Relaxed structures from a DFT study of H at the coincidence interface of Ru(0001) with Ta-terminated WC-type TaN(0001)

They can include metastable forms and reference structures, such as a clean host or a free molecule. Learned potentials proposed many of the starting structures, and made any amorphous part.

A periodic cell (HN39Ru96Ta52), relaxed in r2SCAN with the first 42 atoms held:
188
Lattice="10.8172 0 0 -5.4086 9.368 0 -5.4086 3.1227 23.8692" pbc="T T T"
Ru -0.046 1.542 0.071
Ru 8.016 1.461 0.108
Ru 2.66 1.69 0.108
Ru -1.348 3.868 0.1
Ru 1.404 4 0.096
Ru -2.651 6.147 0.096
Ru -0.004 6.244 0.089
Ru 5.537 6.213 0.108
Ru 2.725 6.268 0.1
Ru -4.056 8.632 0.071
Ru -1.39 8.596 0.1
Ru 1.235 8.585 0.096
Ru 4.089 8.559 0.071
Ru 5.303 1.584 0.248
Ru 6.787 3.802 0.248
Ru 4.124 3.978 0.248
N 0.848 2.87 20.222
N -6.237 6.509 20.219
N -3.352 7.193 20.222
N 2.492 8.669 20.222
N -5.413 9.367 20.196
N -2.526 10.082 20.219
N -7.475 11.509 20.219
N 3.747 3.616 20.254
N -4.156 4.309 20.254
N -1.231 5.017 20.259
N 1.672 5.795 20.259
N -0.453 7.92 20.259
N 0.396 10.807 20.254
Ta 5.404 3.121 21.706
Ta -2.441 3.787 21.707
Ta 0.52 4.522 21.709
Ta 3.342 5.363 21.707
Ta -4.619 5.99 21.709
Ta -1.757 6.651 21.709
Ta 1.225 7.559 21.709
Ta -6.657 8.221 21.673
Ta -3.798 8.862 21.673
Ta -0.914 9.583 21.707
Ta -8.734 10.367 21.709
Ta -5.783 11.017 21.673
Ta -2.886 11.743 21.709
Ru -1.383 2.308 2.25
Ru -0.007 4.681 2.22
Ru -1.362 7.032 2.22
Ru 1.353 7.029 2.219
Ru 4.096 7.025 2.25
Ru -5.414 9.37 2.238
Ru 6.75 2.3 2.321
Ru 1.315 2.353 2.26
Ru 4.016 2.372 2.32
Ru -2.697 4.666 2.269
Ru 2.71 4.707 2.269
Ru 5.445 4.705 2.32
Ru -4.04 7.051 2.26
Ru 2.707 9.339 2.261
Ru -2.729 9.411 2.25
Ru -0.028 9.368 2.269
Ru -0.007 6.249 4.342
Ru 8.109 1.546 4.381
Ru -0.017 1.564 4.37
Ru 2.679 1.576 4.38
Ru 5.392 1.563 4.406
Ru -1.359 3.899 4.364
Ru 1.338 3.913 4.358
Ru 4.053 3.92 4.406
Ru 6.763 3.9 4.405
Ru -2.703 6.252 4.36
Ru 2.706 6.254 4.363
Ru 5.419 6.262 4.382
Ru -4.06 8.602 4.371
Ru -1.366 8.596 4.359
Ru 1.344 8.583 4.36
Ru 4.058 8.584 4.37
Ru -1.372 2.341 6.533
Ru 4.043 2.347 6.538
Ru 6.761 2.348 6.542
Ru 1.326 2.352 6.534
Ru -2.715 4.704 6.526
Ru -0.025 4.685 6.503
Ru 2.685 4.685 6.521
Ru 5.405 4.702 6.542
Ru -4.055 7.049 6.536
Ru 1.36 7.024 6.499
Ru 4.065 7.029 6.533
Ru -1.359 7.054 6.503
Ru -5.415 9.376 6.533
Ru -2.713 9.391 6.528
Ru 0.003 9.373 6.519
Ru 2.708 9.363 6.536
Ru -1.405 3.904 8.627
Ru 1.299 3.904 8.625
Ru 4.04 3.921 8.649
Ru 2.726 6.224 8.615
Ru -2.701 6.3 8.626
Ru -0.012 6.257 8.571
Ru -1.347 8.642 8.62
Ru 1.377 8.572 8.615
Ru 8.1 1.536 8.666
Ru -0.037 1.562 8.656
Ru 2.655 1.59 8.657
Ru 5.418 1.566 8.655
Ru 6.749 3.921 8.662
Ru 5.433 6.27 8.666
Ru -4.057 8.63 8.657
Ru 4.074 8.577 8.658
Ru 4.076 2.392 10.709
Ru -0.134 4.748 10.681
Ru 1.364 6.923 10.656
Ru -1.264 7.128 10.682
Ru -1.447 2.355 10.815
Ru 1.231 2.406 10.82
Ru 6.719 2.381 10.813
Ru 2.652 4.622 10.768
Ru 5.383 4.653 10.81
Ru -2.767 4.772 10.769
Ru 4.085 6.959 10.822
Ru -3.967 7.105 10.819
Ru 2.707 9.26 10.821
Ru -5.413 9.379 10.847
Ru 0.096 9.372 10.758
Ru -2.68 9.452 10.807
H 4.189 1.919 12.466
Ta 2.465 2.368 13.091
Ta 5.459 3.172 13.115
Ta -2.427 3.784 13.073
Ta 0.529 4.521 13.079
Ta 3.346 5.345 13.078
Ta -4.622 6.006 13.074
Ta -1.755 6.619 13.081
Ta 1.23 7.546 13.073
Ta -6.658 8.219 13.091
Ta -3.796 8.851 13.091
Ta -0.906 9.492 13.091
Ta 2.08 10.364 13.075
Ta -5.788 11.008 13.087
N 3.752 3.612 14.537
N -4.154 4.306 14.535
N -1.22 5.009 14.536
N 1.673 5.788 14.529
N -0.45 7.898 14.531
N 0.405 10.795 14.541
N -2.061 2.137 14.561
N 0.856 2.857 14.557
N 4.577 6.51 14.563
N -3.353 7.183 14.56
N 2.495 8.666 14.557
N -5.412 9.361 14.578
N -2.526 10.06 14.565
Ta 2.5 2.398 15.959
Ta 5.406 3.113 15.961
Ta -2.488 3.827 15.956
Ta 0.425 4.56 15.953
Ta 3.331 5.289 15.955
Ta -4.577 5.994 15.958
Ta -1.668 6.705 15.955
Ta 1.24 7.443 15.952
Ta -6.662 8.165 15.962
Ta -3.75 8.874 15.963
Ta -0.846 9.598 15.958
Ta 2.071 10.321 15.957
Ta -5.822 11.041 15.962
N 0.838 2.885 17.392
N 3.745 3.604 17.394
N -4.158 4.312 17.395
N -1.243 5.033 17.394
N 1.662 5.767 17.393
N -6.241 6.48 17.391
N -3.327 7.189 17.392
N -0.425 7.917 17.394
N 2.482 8.644 17.392
N -5.412 9.363 17.389
N -2.498 10.085 17.392
N 0.405 10.802 17.394
N -7.493 11.524 17.391
Ta 5.406 3.119 18.834
Ta -2.492 3.832 18.83
Ta 0.422 4.565 18.834
Ta 3.328 5.291 18.83
Ta -4.576 5.995 18.827
Ta -1.667 6.712 18.834
Ta 1.237 7.448 18.833
Ta -6.664 8.167 18.815
Ta -3.749 8.879 18.816
Ta -0.845 9.601 18.83
Ta -8.748 10.325 18.827
Ta -5.824 11.047 18.815
Ta -2.912 11.773 18.827

A periodic cell (HN39Ru96Ta52), relaxed in r2SCAN with the first 42 atoms held:
188
Lattice="10.8172 0 0 -5.4086 9.368 0 -5.4086 3.1227 23.8692" pbc="T T T"
Ru -0.046 1.542 0.071
Ru 8.016 1.461 0.108
Ru 2.66 1.69 0.108
Ru -1.348 3.868 0.1
Ru 1.404 4 0.096
Ru -2.651 6.147 0.096
Ru -0.004 6.244 0.089
Ru 5.537 6.213 0.108
Ru 2.725 6.268 0.1
Ru -4.056 8.632 0.071
Ru -1.39 8.596 0.1
Ru 1.235 8.585 0.096
Ru 4.089 8.559 0.071
Ru 5.303 1.584 0.248
Ru 6.787 3.802 0.248
Ru 4.124 3.978 0.248
N 0.848 2.87 20.222
N -6.237 6.509 20.219
N -3.352 7.193 20.222
N 2.492 8.669 20.222
N -5.413 9.367 20.196
N -2.526 10.082 20.219
N -7.475 11.509 20.219
N 3.747 3.616 20.254
N -4.156 4.309 20.254
N -1.231 5.017 20.259
N 1.672 5.795 20.259
N -0.453 7.92 20.259
N 0.396 10.807 20.254
Ta 5.404 3.121 21.706
Ta -2.441 3.787 21.707
Ta 0.52 4.522 21.709
Ta 3.342 5.363 21.707
Ta -4.619 5.99 21.709
Ta -1.757 6.651 21.709
Ta 1.225 7.559 21.709
Ta -6.657 8.221 21.673
Ta -3.798 8.862 21.673
Ta -0.914 9.583 21.707
Ta -8.734 10.367 21.709
Ta -5.783 11.017 21.673
Ta -2.886 11.743 21.709
Ru -1.382 2.305 2.25
Ru -0.005 4.678 2.22
Ru -1.36 7.029 2.22
Ru 1.354 7.026 2.22
Ru -5.413 9.366 2.24
Ru -2.728 9.407 2.25
Ru 1.317 2.349 2.26
Ru 6.751 2.297 2.321
Ru 4.017 2.369 2.321
Ru -2.695 4.663 2.269
Ru 2.711 4.703 2.269
Ru 5.447 4.701 2.321
Ru -4.039 7.047 2.263
Ru 4.097 7.022 2.251
Ru 2.708 9.336 2.261
Ru -0.027 9.365 2.27
Ru -0.004 6.243 4.341
Ru 8.11 1.54 4.383
Ru -0.013 1.559 4.37
Ru 2.683 1.57 4.382
Ru 5.395 1.557 4.408
Ru -1.357 3.892 4.362
Ru 1.342 3.906 4.36
Ru 4.056 3.912 4.408
Ru 6.765 3.892 4.409
Ru -2.699 6.246 4.361
Ru 2.709 6.247 4.362
Ru 5.422 6.254 4.383
Ru -4.055 8.597 4.371
Ru -1.363 8.591 4.363
Ru 1.346 8.577 4.362
Ru 4.059 8.578 4.371
Ru -1.367 2.332 6.532
Ru 1.332 2.34 6.536
Ru 4.046 2.337 6.548
Ru 6.765 2.338 6.547
Ru -2.709 4.694 6.523
Ru -0.02 4.673 6.501
Ru 2.692 4.672 6.524
Ru 5.407 4.688 6.541
Ru -4.047 7.037 6.531
Ru -1.352 7.043 6.503
Ru 1.363 7.013 6.5
Ru 4.064 7.016 6.528
Ru -5.412 9.371 6.526
Ru -2.708 9.384 6.53
Ru 0.009 9.366 6.527
Ru 2.709 9.354 6.533
Ru -1.4 3.891 8.623
Ru 1.307 3.888 8.624
Ru -0.001 6.242 8.572
Ru 2.724 6.206 8.611
Ru -2.691 6.283 8.616
Ru -4.034 8.629 8.642
Ru -1.344 8.631 8.622
Ru 1.383 8.555 8.623
Ru 4.059 8.575 8.635
Ru 8.107 1.521 8.672
Ru -0.032 1.555 8.653
Ru 2.673 1.579 8.673
Ru 5.417 1.56 8.661
Ru 4.052 3.896 8.664
Ru 6.751 3.913 8.667
Ru 5.438 6.23 8.651
H -5.38 7.783 9.89
Ru -0.121 4.726 10.674
Ru 1.375 6.897 10.668
Ru -1.254 7.107 10.669
Ru -1.436 2.343 10.813
Ru 1.241 2.392 10.82
Ru 4.1 2.352 10.815
Ru 6.732 2.368 10.813
Ru 2.662 4.603 10.765
Ru 5.395 4.629 10.828
Ru -2.755 4.763 10.767
Ru 2.703 9.251 10.824
Ru -2.651 9.448 10.827
Ru 0.091 9.372 10.764
Ru 4.053 6.923 10.861
Ru -3.909 7.093 10.87
Ru -5.413 9.402 10.887
Ta 2.52 2.371 13.075
Ta 5.405 3.118 13.098
Ta -2.434 3.791 13.073
Ta 0.528 4.529 13.079
Ta 3.333 5.356 13.083
Ta -4.625 5.989 13.079
Ta -1.761 6.644 13.08
Ta 1.215 7.561 13.076
Ta -6.66 8.226 13.095
Ta -3.797 8.864 13.097
Ta -0.91 9.578 13.076
Ta 2.089 10.367 13.073
Ta -5.778 11.025 13.099
N 3.749 3.614 14.536
N -4.156 4.309 14.535
N -1.226 5.021 14.528
N 1.667 5.798 14.53
N -0.455 7.913 14.528
N 0.397 10.806 14.535
N -2.062 2.145 14.563
N 0.854 2.87 14.561
N 4.575 6.511 14.565
N -3.355 7.191 14.561
N 2.491 8.672 14.559
N -5.412 9.37 14.581
N -2.525 10.076 14.563
Ta 2.497 2.406 15.957
Ta 5.405 3.12 15.957
Ta -2.493 3.833 15.954
Ta 0.421 4.567 15.952
Ta 3.328 5.294 15.956
Ta -4.578 5.998 15.958
Ta -1.67 6.714 15.952
Ta 1.236 7.451 15.951
Ta -6.664 8.171 15.964
Ta -3.751 8.881 15.964
Ta -0.847 9.604 15.954
Ta 2.07 10.328 15.957
Ta -5.823 11.049 15.964
N 0.836 2.89 17.392
N 3.743 3.609 17.395
N -4.16 4.316 17.394
N -1.246 5.039 17.393
N 1.66 5.772 17.394
N -6.243 6.484 17.392
N -3.329 7.194 17.393
N -0.427 7.922 17.393
N 2.481 8.649 17.392
N -5.413 9.367 17.39
N -2.5 10.089 17.392
N 0.405 10.806 17.394
N -7.495 11.528 17.392
Ta 5.405 3.121 18.834
Ta -2.493 3.835 18.829
Ta 0.421 4.567 18.834
Ta 3.327 5.293 18.83
Ta -4.577 5.997 18.827
Ta -1.668 6.714 18.833
Ta 1.235 7.45 18.833
Ta -6.664 8.169 18.815
Ta -3.75 8.882 18.816
Ta -0.846 9.604 18.829
Ta -8.748 10.327 18.827
Ta -5.824 11.049 18.816
Ta -2.913 11.775 18.827

A periodic cell (HN39Ru95Ta52), relaxed in r2SCAN with the first 42 atoms held:
187
Lattice="10.8172 0 0 -5.4086 9.368 0 -5.4086 3.1227 23.8692" pbc="T T T"
Ru -0.046 1.542 0.071
Ru 8.016 1.461 0.108
Ru 2.66 1.69 0.108
Ru -1.348 3.868 0.1
Ru 1.404 4 0.096
Ru -2.651 6.147 0.096
Ru -0.004 6.244 0.089
Ru 5.537 6.213 0.108
Ru 2.725 6.268 0.1
Ru -4.056 8.632 0.071
Ru -1.39 8.596 0.1
Ru 1.235 8.585 0.096
Ru 4.089 8.559 0.071
Ru 5.303 1.584 0.248
Ru 6.787 3.802 0.248
Ru 4.124 3.978 0.248
N 0.848 2.87 20.222
N -6.237 6.509 20.219
N -3.352 7.193 20.222
N 2.492 8.669 20.222
N -5.413 9.367 20.196
N -2.526 10.082 20.219
N -7.475 11.509 20.219
N 3.747 3.616 20.254
N -4.156 4.309 20.254
N -1.231 5.017 20.259
N 1.672 5.795 20.259
N -0.453 7.92 20.259
N 0.396 10.807 20.254
Ta 5.404 3.121 21.706
Ta -2.441 3.787 21.707
Ta 0.52 4.522 21.709
Ta 3.342 5.363 21.707
Ta -4.619 5.99 21.709
Ta -1.757 6.651 21.709
Ta 1.225 7.559 21.709
Ta -6.657 8.221 21.673
Ta -3.798 8.862 21.673
Ta -0.914 9.583 21.707
Ta -8.734 10.367 21.709
Ta -5.783 11.017 21.673
Ta -2.886 11.743 21.709
Ru 0.016 4.671 2.235
Ru -1.339 7.022 2.226
Ru 1.377 7.021 2.224
Ru -5.389 9.36 2.247
Ru -1.359 2.298 2.25
Ru 1.339 2.341 2.268
Ru 6.775 2.29 2.326
Ru 4.04 2.36 2.329
Ru -2.672 4.656 2.276
Ru 2.733 4.697 2.272
Ru 5.469 4.691 2.328
Ru -4.013 7.037 2.27
Ru 4.12 7.013 2.258
Ru 2.733 9.33 2.271
Ru -2.704 9.397 2.259
Ru -0.003 9.358 2.275
Ru 0.027 1.546 4.396
Ru 5.439 1.539 4.415
Ru 8.153 1.527 4.391
Ru 2.723 1.553 4.39
Ru -1.311 3.879 4.374
Ru 1.384 3.892 4.369
Ru 4.102 3.898 4.413
Ru 6.813 3.879 4.416
Ru -2.655 6.232 4.387
Ru 0.04 6.231 4.35
Ru 2.752 6.235 4.384
Ru 5.467 6.244 4.393
Ru -4.014 8.583 4.384
Ru -1.32 8.576 4.373
Ru 1.389 8.565 4.371
Ru 4.101 8.566 4.386
Ru -2.636 4.674 6.55
Ru 0.05 4.655 6.517
Ru 2.766 4.652 6.522
Ru -1.284 7.018 6.519
Ru 1.423 6.993 6.525
Ru 4.133 6.995 6.547
Ru -5.353 9.348 6.546
Ru 0.069 9.337 6.546
Ru -2.643 9.356 6.547
Ru -1.311 2.325 6.551
Ru 1.4 2.322 6.553
Ru 4.113 2.316 6.555
Ru 6.829 2.317 6.558
Ru 5.479 4.669 6.551
Ru -3.98 7.017 6.557
Ru 2.767 9.332 6.557
Ru 1.374 3.884 8.615
Ru 0.087 6.171 8.597
Ru 2.826 6.173 8.64
Ru 0.037 1.529 8.676
Ru 2.758 1.549 8.667
Ru 5.495 1.526 8.666
Ru 8.178 1.499 8.682
Ru -1.251 3.892 8.673
Ru 4.161 3.857 8.663
Ru 6.852 3.886 8.673
Ru 5.527 6.231 8.668
Ru -2.598 6.257 8.661
Ru 1.451 8.513 8.653
Ru 4.145 8.536 8.667
Ru -3.982 8.589 8.67
Ru -1.275 8.591 8.655
H 0.05 5.706 10.506
Ru 2.766 4.499 10.741
Ru 4.214 2.291 10.823
Ru 6.812 2.331 10.816
Ru -1.352 2.353 10.812
Ru 1.293 2.408 10.792
Ru 5.533 4.615 10.814
Ru -2.611 4.731 10.807
Ru 1.515 6.777 10.756
Ru 4.217 6.929 10.819
Ru -3.864 7.077 10.835
Ru -1.132 7.057 10.755
Ru 2.777 9.21 10.844
Ru -5.352 9.326 10.844
Ru -2.612 9.438 10.831
Ru 0.16 9.356 10.789
Ta 0.377 4.598 12.9
Ta 3.252 5.403 13.046
Ta 2.466 2.414 13.055
Ta 5.345 3.133 13.094
Ta -2.52 3.788 13.097
Ta -4.684 6.011 13.072
Ta -1.846 6.686 13.094
Ta 1.15 7.558 13.079
Ta -6.707 8.226 13.09
Ta -3.836 8.879 13.09
Ta -0.95 9.597 13.073
Ta 2.039 10.367 13.074
Ta -5.816 11.039 13.078
N 0.802 2.916 14.489
N 3.694 3.641 14.517
N -4.213 4.33 14.542
N -1.3 5.044 14.505
N 1.592 5.801 14.479
N -0.511 7.93 14.536
N -2.565 10.099 14.55
N 0.356 10.819 14.53
N -2.103 2.149 14.556
N 4.523 6.521 14.557
N -3.413 7.209 14.573
N 2.445 8.676 14.557
N -5.453 9.378 14.572
Ta 2.457 2.425 15.937
Ta 0.377 4.581 15.899
Ta 3.284 5.304 15.937
Ta 1.193 7.459 15.944
Ta -5.858 11.063 15.948
Ta 5.367 3.134 15.952
Ta -2.532 3.844 15.953
Ta -4.622 6.01 15.957
Ta -1.712 6.728 15.954
Ta -6.703 8.18 15.958
Ta -3.789 8.898 15.959
Ta -0.885 9.619 15.951
Ta 2.035 10.335 15.954
N 0.808 2.905 17.37
N 3.714 3.619 17.385
N -4.187 4.324 17.392
N -1.267 5.044 17.381
N 1.627 5.774 17.374
N -6.274 6.49 17.387
N -3.358 7.204 17.392
N -0.453 7.93 17.391
N 2.454 8.655 17.387
N -5.439 9.378 17.384
N -2.527 10.102 17.384
N 0.379 10.815 17.391
N -7.518 11.534 17.386
Ta 5.391 3.126 18.831
Ta -2.506 3.839 18.826
Ta 0.406 4.571 18.82
Ta 3.311 5.297 18.822
Ta -4.591 6.002 18.826
Ta -1.682 6.718 18.831
Ta 1.221 7.452 18.828
Ta -6.678 8.173 18.813
Ta -3.763 8.887 18.813
Ta -0.859 9.609 18.827
Ta -8.761 10.331 18.825
Ta -5.837 11.055 18.808
Ta -2.927 11.781 18.818

A slab (HN39Ru96Ta52), relaxed in r2SCAN with the first 42 atoms held:
188
Lattice="10.8172 0 0 -5.4086 9.368 0 0 0 34.49" pbc="T T F"
N 2.883 0.714 13.628
N 8.751 2.142 13.628
N 0.848 2.871 13.631
N 4.58 6.51 13.628
N -3.352 7.194 13.631
N 2.492 8.67 13.631
N 5.404 9.367 13.605
N 5.805 1.44 13.663
N 3.747 3.616 13.663
N 6.661 4.31 13.663
N -1.231 5.018 13.668
N 1.672 5.795 13.668
N -0.453 7.921 13.668
Ta 4.495 0.215 15.116
Ta 7.492 1 15.118
Ta -0.374 1.65 15.082
Ta 2.523 2.375 15.118
Ta 5.404 3.122 15.115
Ta 8.376 3.787 15.116
Ta 0.52 4.523 15.118
Ta 3.342 5.363 15.116
Ta 6.198 5.991 15.118
Ta -1.757 6.651 15.118
Ta 1.225 7.56 15.118
Ta 4.16 8.221 15.082
Ta -3.798 8.863 15.082
Ru 4.09 2.314 17.349
Ru 6.762 2.387 17.349
Ru 5.362 4.665 17.349
Ru 2.726 0.024 17.378
Ru 1.235 2.34 17.374
Ru 9.427 2.351 17.378
Ru 2.607 4.584 17.386
Ru -2.748 4.813 17.386
Ru 4.06 6.991 17.378
Ru -4.005 7.124 17.374
Ru 0.128 9.337 17.386
Ru 2.757 9.27 17.374
Ru 5.404 9.367 17.368
Ru -0.106 4.707 17.526
Ru 1.378 6.925 17.526
Ru -1.285 7.102 17.526
H -0.42 7.926 5.458
Ta 4.565 0.268 6.51
Ta 7.489 0.968 6.505
Ta -0.42 1.681 6.498
Ta 2.498 2.397 6.505
Ta 5.404 3.117 6.505
Ta 8.319 3.85 6.506
Ta 0.416 4.556 6.506
Ta 3.321 5.287 6.503
Ta 6.242 6.004 6.502
Ta -1.689 6.704 6.51
Ta 1.272 7.437 6.51
Ta 4.148 8.164 6.501
Ta -3.756 8.887 6.501
N -0.001 0 7.962
N 2.907 0.726 7.966
N 5.818 1.446 7.97
N 8.73 2.159 7.967
N 0.827 2.886 7.967
N 3.742 3.602 7.971
N 6.654 4.323 7.971
N -1.256 5.039 7.97
N 1.665 5.763 7.97
N 4.571 6.484 7.968
N -3.336 7.2 7.966
N -0.421 7.926 7.963
N 2.495 8.646 7.966
Ta 4.571 0.239 9.364
Ta 7.482 0.959 9.363
Ta -0.419 1.681 9.356
Ta 2.493 2.404 9.364
Ta 5.405 3.123 9.368
Ta 8.317 3.84 9.367
Ta 0.413 4.565 9.367
Ta 3.326 5.285 9.366
Ta 6.237 6.002 9.363
Ta -1.668 6.723 9.365
Ta 1.242 7.446 9.365
Ta 4.157 8.166 9.357
Ta -3.747 8.886 9.356
N 10.814 -0.001 10.785
N 2.908 0.721 10.797
N 5.816 1.44 10.806
N 8.731 2.16 10.797
N 0.831 2.887 10.797
N 3.742 3.606 10.806
N 6.655 4.32 10.806
N -1.249 5.042 10.806
N 1.66 5.769 10.806
N 4.574 6.484 10.797
N -3.33 7.2 10.797
N -0.423 7.924 10.804
N 2.486 8.647 10.797
Ta 4.564 0.237 12.241
Ta 7.479 0.96 12.236
Ta -0.416 1.681 12.221
Ta 2.495 2.407 12.237
Ta 5.404 3.122 12.246
Ta 8.323 3.836 12.241
Ta 0.42 4.567 12.245
Ta 3.326 5.293 12.241
Ta 6.24 6 12.237
Ta -1.669 6.717 12.245
Ta 1.237 7.451 12.245
Ta 4.154 8.169 12.221
Ta -3.75 8.883 12.221
Ru 1.345 0.782 19.501
Ru 4.09 0.776 19.525
Ru 6.776 0.801 19.535
Ru 9.453 0.783 19.501
Ru -0.034 3.121 19.549
Ru 2.7 3.092 19.536
Ru 5.399 3.124 19.514
Ru 8.086 3.162 19.525
Ru 4.02 5.431 19.525
Ru 6.722 5.476 19.535
Ru -2.703 7.829 19.548
Ru 2.708 7.788 19.549
Ru 5.399 7.803 19.501
Ru 1.336 5.421 19.598
Ru -1.397 5.492 19.597
Ru 0.032 7.824 19.597
Ru 2.695 0.011 21.641
Ru 8.11 0.001 21.641
Ru 10.804 0 21.621
Ru 1.335 2.333 21.64
Ru 4.048 2.338 21.642
Ru 6.748 2.348 21.642
Ru 9.441 2.339 21.641
Ru 5.39 4.682 21.641
Ru 4.052 7.018 21.641
Ru 6.743 7.035 21.64
Ru 5.409 0.016 21.653
Ru -0.025 4.678 21.678
Ru 2.699 4.664 21.653
Ru 8.08 4.687 21.653
Ru -1.364 7.04 21.678
Ru 1.352 7.019 21.678
Ru 1.333 0.78 23.799
Ru 4.041 0.781 23.805
Ru 6.748 0.784 23.808
Ru 9.451 0.782 23.799
Ru -0.019 3.119 23.803
Ru 2.687 3.12 23.807
Ru 5.391 3.125 23.797
Ru 8.096 3.127 23.805
Ru -1.374 5.466 23.807
Ru 1.337 5.462 23.807
Ru 4.037 5.465 23.805
Ru 6.74 5.469 23.807
Ru -2.725 7.812 23.802
Ru -0.014 7.812 23.807
Ru 2.692 7.81 23.803
Ru 5.39 7.811 23.799
Ru 2.684 0.003 25.943
Ru 5.388 0.003 25.943
Ru 8.095 0.001 25.942
Ru 10.797 0.001 25.943
Ru 1.331 2.342 25.941
Ru 4.038 2.345 25.942
Ru 6.739 2.344 25.942
Ru 9.444 2.342 25.943
Ru -0.02 4.684 25.946
Ru 2.686 4.685 25.943
Ru 5.39 4.684 25.942
Ru 8.091 4.684 25.943
Ru -1.373 7.029 25.946
Ru 1.334 7.027 25.946
Ru 4.039 7.028 25.943
Ru 6.741 7.03 25.941
Ru 1.333 0.784 27.987
Ru 4.039 0.786 27.989
Ru 6.74 0.782 27.99
Ru 9.444 0.783 27.988
Ru -0.022 3.125 27.987
Ru 2.684 3.126 27.989
Ru 5.388 3.125 27.99
Ru 8.089 3.124 27.989
Ru -1.374 5.468 27.986
Ru 1.332 5.464 27.987
Ru 4.039 5.464 27.989
Ru 6.742 5.466 27.99
Ru -2.723 7.81 27.987
Ru -0.018 7.81 27.986
Ru 2.685 7.807 27.987
Ru 5.39 7.807 27.988
